Relaxed structures: P63/mmc C(0001) on R-3m RbLaO2(0001)

9 cells of C(0001) on 4 of RbLaO2(0001), with [1-210] along [1-210]; the film is strained by +1.0% and +1.0% in the plane and +0.3% along its normal. The learned potential PET-MAD placed the film on the substrate, for up to three pairs of terminations. DFT then relaxed up to 6 Å on each side of the interface, with the rest of the substrate held and the rest of the film rigid, and the same atoms of each slab alone.

The interface (C72La12O24Rb12), relaxed in r2SCAN+rVV10:
120
Lattice="-7.4447 0 0 3.7224 -6.4473 0 0 0 46.08" pbc="T T F"
Rb -2.057 -3.338 6.57
Rb -3.918 -0.114 6.57
O -0.117 -4.365 8.339
O -1.978 -1.141 8.339
O -3.67 -4.267 8.531
O -5.531 -1.044 8.531
La 1.859 -5.37 9.464
La -0.002 -2.147 9.464
La -1.881 -5.38 9.697
La -3.742 -2.157 9.697
O 0.04 -6.423 10.839
O 1.795 -3.263 10.757
O -1.821 -3.199 10.839
O -0.067 -0.04 10.757
Rb -3.722 -4.298 12.81
Rb 0 -4.298 12.81
Rb -5.583 -1.075 12.81
Rb -1.861 -1.075 12.81
O -1.861 -5.373 14.864
O 1.861 -5.373 14.864
O -3.722 -2.149 14.864
O 0 -2.149 14.864
La -1.861 -3.224 16.055
La 1.861 -3.224 16.055
La -3.722 0 16.055
La 0 0 16.055
O -3.722 -4.298 17.247
O 0 -4.298 17.247
O -5.583 -1.075 17.247
O -1.861 -1.075 17.247
Rb -1.861 -5.373 19.301
Rb 1.861 -5.373 19.301
Rb -3.722 -2.149 19.301
Rb 0 -2.149 19.301
O -1.917 -3.256 21.304
O -3.777 -0.031 21.299
O -3.658 -6.411 21.404
O -5.52 -3.187 21.404
La 0.002 -4.297 22.445
La -1.859 -1.074 22.445
La -3.735 -4.306 22.696
La -5.597 -1.083 22.69
O 1.769 -5.426 23.608
O -0.076 -2.193 23.612
O -1.746 -5.302 23.808
O -3.603 -2.085 23.808
Rb 0.162 -6.356 25.598
Rb -1.66 -3.11 25.615
C -1.818 -6.011 29.065
C 0.664 -6.01 29.069
C 3.147 -6.011 29.064
C -4.298 -4.578 29.062
C -1.818 -4.579 29.062
C 0.665 -4.577 29.066
C -3.058 -3.862 29.062
C -0.577 -3.862 29.061
C 1.905 -3.862 29.065
C -5.539 -2.429 29.065
C -3.058 -2.429 29.06
C -0.575 -2.429 29.065
C -4.299 -1.712 29.066
C -1.817 -1.712 29.063
C 0.664 -1.713 29.064
C -6.78 -0.281 29.065
C -4.299 -0.28 29.068
C -1.816 -0.279 29.065
C -3.072 -5.265 32.453
C -0.591 -5.265 32.452
C 1.891 -5.265 32.453
C -4.313 -4.549 32.456
C -1.831 -4.549 32.452
C 0.65 -4.548 32.452
C -4.313 -3.116 32.453
C -1.831 -3.116 32.451
C 0.65 -3.116 32.453
C -5.554 -2.4 32.454
C -3.072 -2.4 32.451
C -0.591 -2.399 32.452
C -5.554 -0.967 32.454
C -3.072 -0.967 32.452
C -0.59 -0.967 32.454
C -6.794 -0.25 32.453
C -4.313 -0.25 32.452
C -1.832 -0.251 32.453
C -1.844 -5.977 35.812
C 0.637 -5.977 35.812
C 3.119 -5.977 35.812
C -4.326 -4.544 35.812
C -1.844 -4.544 35.812
C 0.637 -4.544 35.812
C -3.085 -3.827 35.812
C -0.603 -3.827 35.812
C 1.878 -3.827 35.812
C -5.566 -2.395 35.812
C -3.085 -2.395 35.812
C -0.603 -2.395 35.812
C -4.326 -1.678 35.812
C -1.844 -1.678 35.812
C 0.637 -1.678 35.812
C -6.807 -0.246 35.812
C -4.326 -0.246 35.812
C -1.844 -0.246 35.812
C -3.078 -5.289 39.32
C -0.597 -5.289 39.32
C 1.885 -5.289 39.32
C -4.319 -4.573 39.32
C -1.837 -4.573 39.32
C 0.645 -4.573 39.32
C -4.319 -3.14 39.32
C -1.837 -3.14 39.32
C 0.644 -3.14 39.32
C -5.559 -2.424 39.32
C -3.078 -2.424 39.32
C -0.596 -2.424 39.32
C -5.56 -0.991 39.32
C -3.078 -0.991 39.32
C -0.597 -0.991 39.32
C -6.8 -0.275 39.32
C -4.319 -0.275 39.32
C -1.837 -0.275 39.32

The strained slab of P63/mmc C(0001) alone (C72), relaxed in r2SCAN+rVV10:
72
Lattice="-7.4447 0 0 3.7224 -6.4473 0 0 0 24" pbc="T T F"
C 0.607 -4.577 6.749
C 1.847 -3.861 6.75
C -4.356 -1.712 6.75
C -6.838 -0.279 6.75
C -4.356 -0.279 6.749
C -1.875 -6.01 6.75
C 0.607 -6.01 6.751
C 3.088 -6.01 6.75
C -4.357 -4.577 6.75
C -1.875 -4.577 6.75
C -3.116 -3.861 6.751
C -0.634 -3.861 6.75
C -5.597 -2.428 6.75
C -3.116 -2.428 6.75
C -0.634 -2.428 6.75
C -1.875 -1.712 6.75
C 0.606 -1.712 6.751
C -1.875 -0.279 6.751
C -3.082 -5.268 10.257
C -0.601 -5.268 10.256
C 1.881 -5.268 10.258
C -4.323 -4.552 10.257
C -1.842 -4.552 10.256
C 0.64 -4.552 10.257
C -4.323 -3.119 10.257
C -1.842 -3.119 10.256
C 0.64 -3.119 10.256
C -5.564 -2.403 10.256
C -3.082 -2.402 10.257
C -0.601 -2.403 10.257
C -5.564 -0.97 10.257
C -3.082 -0.97 10.256
C -0.601 -0.97 10.255
C -6.805 -0.254 10.256
C -4.323 -0.254 10.256
C -1.842 -0.254 10.256
C -1.822 -5.989 13.742
C 0.659 -5.989 13.742
C 3.141 -5.989 13.742
C -4.304 -4.557 13.742
C -1.822 -4.557 13.742
C 0.659 -4.557 13.742
C -3.063 -3.84 13.742
C -0.581 -3.84 13.742
C 1.9 -3.84 13.742
C -5.545 -2.408 13.742
C -3.063 -2.408 13.742
C -0.581 -2.408 13.742
C -4.304 -1.691 13.742
C -1.822 -1.691 13.742
C 0.659 -1.691 13.742
C -6.785 -0.259 13.742
C -4.304 -0.259 13.742
C -1.822 -0.259 13.742
C -3.056 -5.302 17.25
C -0.575 -5.302 17.25
C 1.907 -5.302 17.25
C -4.297 -4.586 17.251
C -1.815 -4.586 17.251
C 0.667 -4.586 17.251
C -4.297 -3.153 17.25
C -1.815 -3.153 17.25
C 0.666 -3.153 17.25
C -5.537 -2.437 17.251
C -3.056 -2.437 17.251
C -0.574 -2.437 17.251
C -5.538 -1.004 17.25
C -3.056 -1.004 17.25
C -0.575 -1.004 17.25
C -6.778 -0.288 17.251
C -4.297 -0.288 17.251
C -1.815 -0.288 17.251
